Relaxed surfaces of GeSiO4 (P3121)

Miller indices refer to the conventional cell with roughly a = 5.0 Å, c = 11.1 Å. A slab's termination, or an adsorbate's site, needn't be the most stable one. Unless it was free, the lattice is the bulk crystal's, which may come from another functional.

A (01-12) slab (12 Ge, 48 O and 12 Si atoms), relaxed in r2SCAN with the first 32 atoms held:
72
Lattice="4.95 0 0 0 13.9952 0 0 0 28.0836" pbc="T T F"
Ge 1.342 1.424 11.926
O 0.734 5.346 11.946
Si 3.815 8.419 11.923
O 3.251 12.46 11.959
O 2.95 7.078 12.223
O 0.384 0.016 12.278
Si 4.746 4.083 12.348
Ge 2.266 11.081 12.348
O 0.384 8.151 12.418
O 2.95 1.089 12.473
O 0.734 2.821 12.749
O 3.251 9.702 12.737
Ge 1.342 6.743 12.769
Si 3.815 13.743 12.773
O 3.79 4.413 13.614
O 1.265 11.391 13.726
O 3.74 13.397 14.357
O 1.315 6.38 14.47
O 0.776 1.091 15.347
Ge 3.817 4.05 15.314
O 3.209 7.972 15.334
Si 1.34 11.045 15.311
O 0.475 9.704 15.611
O 2.859 2.642 15.666
Si 2.271 6.709 15.736
Ge 4.741 13.707 15.736
O 2.859 10.777 15.806
O 0.475 3.715 15.861
O 3.209 5.447 16.138
O 0.776 12.328 16.125
Si 1.34 2.374 16.161
Ge 3.817 9.369 16.157
O 0.477 7.105 7.928
O 2.727 0.204 8.01
O 3.352 2.733 8.587
O 0.915 9.814 8.635
O 2.825 5.548 8.756
O 0.395 12.426 8.839
Si 1.287 6.041 8.933
O 0.471 4.648 9.028
Ge 3.729 13.048 8.975
O 2.837 11.564 9.099
Si 2.802 1.349 9.223
Ge 0.308 8.317 9.253
Ge 3.778 4.219 9.377
Si 1.29 11.195 9.403
O 3.858 0.421 10.102
O 1.515 1.675 10.179
O 1.289 7.145 10.166
O 3.88 8.684 10.287
O 1.164 10.889 11.002
O 3.742 3.825 11.084
O 1.267 6.968 17
O 3.639 13.899 17.081
O 1.405 2.109 17.796
O 3.764 3.648 17.917
O 3.99 9.118 17.905
O 1.383 10.372 17.982
Ge 1.303 6.574 18.707
Si 3.765 13.593 18.68
Ge 2.783 2.476 18.83
Si 0.327 9.444 18.86
O 0.362 13.224 18.984
O 2.946 6.144 19.056
Ge 1.254 11.74 19.108
Si 3.762 4.751 19.151
O 2.87 12.362 19.245
O 0.35 5.244 19.328
O 3.39 0.978 19.449
O 0.877 8.06 19.496
O 0.252 10.588 20.074
O 2.952 3.688 20.155
